Relaxed crystal structures

SrAlSbO4 (P4/nmm), relaxed in r2SCAN:
{"group": "P4/nmm", "origin": 2, "cell": {"a": 3.627, "c": 15.293}, "sites": [["Sr", "2c", 0.25, 0.25, 0.2272], ["Al", "2c", 0.25, 0.25, 0.9529], ["Sb", "2c", 0.25, 0.25, 0.6006], ["O", "2a", 0.75, 0.25, 0], ["O", "2c", 0.25, 0.25, 0.8422], ["O", "4f", 0.75, 0.25, 0.3378]]}

SrAlSbO4 (P21/c), relaxed in r2SCAN:
{"group": "P2_1/c", "cell": {"a": 5.307, "b": 8.493, "c": 10.878, "beta": 85.72}, "sites": [["Sr", "4e", 1.0156, 0.102, 0.3576], ["Al", "4e", 0.4769, 0.2877, 0.076], ["Sb", "4e", 0.4786, 0.4242, 0.3363], ["O", "4e", 0.2384, 0.4097, 0.0391], ["O", "4e", 0.6626, 0.2938, 0.4473], ["O", "4e", 0.6806, 0.358, 0.1884], ["O", "4e", 0.3316, 0.1182, 0.1549]]}

SrAlSbO4 (P21/c), relaxed in r2SCAN:
{"group": "P2_1/c", "cell": {"a": 7.824, "b": 10.784, "c": 5.143, "beta": 79.96}, "sites": [["Sr", "4e", 0.4856, 0.8703, 0.7636], ["Al", "4e", 0.1753, 0.1746, 0.9168], ["Sb", "4e", 0.1577, 0.9102, 0.3055], ["O", "4e", 0.2603, 0.2962, 0.0838], ["O", "4e", 0.2613, 0.0358, 1.0272], ["O", "4e", 0.9445, 0.1775, 0.9661], ["O", "4e", 0.3931, 0.8472, 0.2775]]}

SrAlSbO4 (Pccn), relaxed in r2SCAN:
{"group": "Pccn", "cell": {"a": 9.147, "b": 16.462, "c": 5.836}, "sites": [["Sr", "8e", 0.3725, 0.1405, 0.1151], ["Al", "8e", 0.7249, 0.0352, 0.3799], ["Sb", "8e", 0.5857, 0.1813, 0.6318], ["O", "8e", 0.3821, 0.1973, 0.7066], ["O", "8e", 0.7411, 0.9762, 0.1288], ["O", "8e", 0.5641, 0.0948, 0.4011], ["O", "8e", 0.8714, 0.1077, 0.3862]]}

SrAlSbO4 (P21/c), relaxed in r2SCAN:
{"group": "P2_1/a", "cell": {"a": 4.899, "b": 5.603, "c": 15.256, "beta": 88.13}, "sites": [["Sr", "4e", 0.3389, -0.0174, 0.1915], ["Al", "4e", 0.2476, 0.1247, -0.0037], ["Sb", "4e", 0.784, 0.0297, 0.3799], ["O", "4e", 0.0772, 0.8717, 0.0675], ["O", "4e", 0.0767, 0.3702, 0.0644], ["O", "4e", 0.835, 0.9561, 0.2586], ["O", "4e", 0.8918, 0.3728, 0.3671]]}

SrAlSbO4 (P-1), relaxed in r2SCAN:
{"group": "P-1", "cell": {"a": 4.958, "b": 5.516, "c": 15.124, "alpha": 88.33, "beta": 95.83, "gamma": 89.9}, "sites": [["Sr", "2i", 0.424, 0.8778, 0.1927], ["Sr", "2i", 0.8845, 0.3714, 0.194], ["Al", "2i", 0.2445, 0.1258, -0.0035], ["Al", "2i", 0.2528, 0.623, 0.0043], ["Sb", "2i", 0.9507, 0.7922, 0.3854], ["Sb", "2i", 0.4769, 0.2927, 0.386], ["O", "2i", 0.109, 0.8711, 0.0661], ["O", "2i", 0.1034, 0.3674, 0.0641], ["O", "2i", 0.6051, 0.122, 0.0682], ["O", "2i", 0.6054, 0.6191, 0.07], ["O", "2i", -0.0418, 0.8301, 0.2597], ["O", "2i", 0.3892, 0.3281, 0.2603], ["O", "2i", 0.583, 0.9429, 0.379], ["O", "2i", 0.8401, 0.4427, 0.3781]]}

SrAlSbO4 (P21/c), relaxed in r2SCAN:
{"group": "P2_1/a", "cell": {"a": 5.213, "b": 5.475, "c": 13.939, "beta": 85.28}, "sites": [["Sr", "4e", 0.3143, 0.0004, 0.208], ["Al", "4e", 0.2394, 0.124, -0.0079], ["Sb", "4e", 0.7736, -0.0001, 0.3924], ["O", "4e", 0.0693, 0.8706, 0.0744], ["O", "4e", 0.0875, 0.3685, 0.0705], ["O", "4e", 0.5386, 0.2558, 0.3283], ["O", "4e", 0.5366, 0.7562, 0.3283]]}

SrAlSbO4 (P-1), relaxed in r2SCAN:
{"group": "P-1", "cell": {"a": 4.895, "b": 5.607, "c": 15.383, "alpha": 84.43, "beta": 97.18, "gamma": 89.84}, "sites": [["Sr", "2i", 0.8992, 0.827, 0.192], ["Sr", "2i", 0.4341, 0.3549, 0.1913], ["Al", "2i", 0.2532, 0.1218, 0.0049], ["Al", "2i", 0.7547, 0.3731, 0.0037], ["Sb", "2i", 0.4571, 0.818, 0.3806], ["Sb", "2i", 0.9595, 0.2613, 0.3809], ["O", "2i", 0.1081, 0.855, 0.0631], ["O", "2i", 0.6087, 0.6102, 0.0669], ["O", "2i", 0.1125, 0.3587, 0.0654], ["O", "2i", 0.6104, 0.1062, 0.0698], ["O", "2i", 0.4403, 0.7771, 0.2587], ["O", "2i", 0.9536, 0.3647, 0.2589], ["O", "2i", 0.561, 0.1644, 0.3676], ["O", "2i", 0.0593, 0.9201, 0.3697]]}

SrAlSbO4 (Pnma), relaxed in r2SCAN:
{"group": "Pnma", "cell": {"a": 5.061, "b": 5.564, "c": 14.677}, "sites": [["Sr", "4c", 0.2397, 0.25, 0.0185], ["Al", "4c", 0.3, 0.25, 0.3091], ["Sb", "4c", 0.3328, 0.25, 0.6647], ["O", "4c", 0.184, 0.25, 0.5442], ["O", "4c", 0.454, 0.25, 0.2005], ["O", "8d", 0.0837, 0.5034, 0.875]]}

CaAlSbO4 (Pnma), relaxed in r2SCAN:
{"group": "Pnma", "cell": {"a": 5.07, "b": 5.465, "c": 13.95}, "sites": [["Ca", "4c", 0.2368, 0.25, 0.0147], ["Al", "4c", 0.3114, 0.25, 0.314], ["Sb", "4c", 0.3107, 0.25, 0.6638], ["O", "4c", 0.1446, 0.25, 0.5414], ["O", "4c", 0.4663, 0.25, 0.1991], ["O", "8d", 0.0618, 0.5029, 0.8831]]}

CaAlSbO4 (P21/c), relaxed in r2SCAN:
{"group": "P2_1/c", "cell": {"a": 7.826, "b": 10.459, "c": 5.021, "beta": 79.78}, "sites": [["Ca", "4e", 0.4909, 0.8658, 0.7909], ["Al", "4e", 0.1888, 0.1703, 0.8868], ["Sb", "4e", 0.1637, 0.9107, 0.3116], ["O", "4e", 0.2735, 0.3005, 0.0456], ["O", "4e", 0.2788, 0.0307, 1.0092], ["O", "4e", 0.9591, 0.1736, 0.9488], ["O", "4e", 0.3927, 0.8353, 0.2709]]}
